Relaxed surfaces of ZnH2O (P3m1)

Miller indices refer to the conventional cell with roughly a = 3.2 Å, c = 4.3 Å. A slab's termination, or an adsorbate's site, needn't be the most stable one. Unless it was free, the lattice is the bulk crystal's, which may come from another functional.

A (01-11) slab (14 H, 7 O and 7 Zn atoms), relaxed in r2SCAN with the first 15 atoms held:
28
Lattice="3.218 0 0 -1.609 5.3063 0 0 0 30.7135" pbc="T T F"
O 1.609 3.631 11.375
H 0 1.315 11.713
H 1.609 2.804 11.886
Zn 1.609 5.305 12.526
O 0 5.095 13.747
H 1.609 2.778 14.085
H 0 4.268 14.257
Zn 1.609 1.462 14.897
O 0 1.252 16.118
H 0 4.242 16.456
H 0 0.425 16.629
Zn 0 2.926 17.269
O 1.609 2.716 18.49
H 0 0.4 18.828
H 1.609 1.889 19
H 1.609 1.204 6.717
Zn 1.609 1.176 8.227
H 0 4.972 9.196
O 0 1.896 9.337
Zn 0 3.702 10.123
H 0 1.379 10.172
Zn 1.609 4.43 19.714
O 0 4.091 20.817
H 0 3.213 21.232
H 1.609 1.76 21.472
Zn 1.609 0.421 22.271
O 1.609 5.2 23.225
H 1.609 4.341 23.654

A (10-11) slab (28 H, 14 O and 14 Zn atoms), relaxed in r2SCAN with the first 28 atoms held:
56
Lattice="5.5449 0 0 -1.8676 6.1591 0 0 0 30.541" pbc="T T F"
O 2.016 2.293 11.261
O 1.082 5.372 11.261
H 4.878 1.479 11.713
H 3.944 4.559 11.713
H 0.291 0.088 13.122
H -0.643 3.168 13.122
Zn 1.75 2.212 13.272
Zn 0.817 5.292 13.272
O 1.082 0.328 13.632
O 0.149 3.408 13.632
H 3.01 2.594 14.085
H 2.076 5.674 14.085
H 3.968 1.203 15.493
H 3.034 4.283 15.493
Zn 0.817 0.248 15.644
Zn -0.117 3.327 15.644
O 4.76 1.443 16.004
O 3.826 4.523 16.004
H 2.076 0.63 16.456
H 1.142 3.709 16.456
H 2.101 2.318 17.865
H 1.167 5.398 17.865
Zn 4.494 1.363 18.015
Zn 3.56 4.442 18.015
O 2.892 2.558 18.375
O 1.958 5.638 18.375
H 0.209 1.745 18.828
H -0.725 4.824 18.828
H 3.127 5.997 6.566
Zn 3.533 6.111 8.043
H 0.22 3.412 8.215
Zn 4.333 2.968 8.482
H 1.981 3.89 8.482
H 2.806 0.939 8.556
O 3.682 1.18 8.902
O 2.822 4.147 8.893
H 0.941 0.297 9.14
H 1.223 1.989 10.793
H 0.257 5.184 10.786
Zn 3.633 1.087 10.902
Zn 2.688 4.19 10.893
H 1.288 0.444 19.87
H 0.245 3.402 20.44
Zn 1.573 5.533 20.397
Zn 2.614 2.468 20.458
O 1.883 0.583 20.628
O 1.105 3.687 20.787
H 3.988 2.742 21.088
H 2.906 5.968 21.151
Zn 0.546 0.171 22.197
H 4.751 2.065 22.514
O 0.056 1.857 22.933
Zn 0.933 3.615 23.027
O -0.644 4.798 23.068
H 4.123 4.326 23.404
H 2.328 3.934 23.584
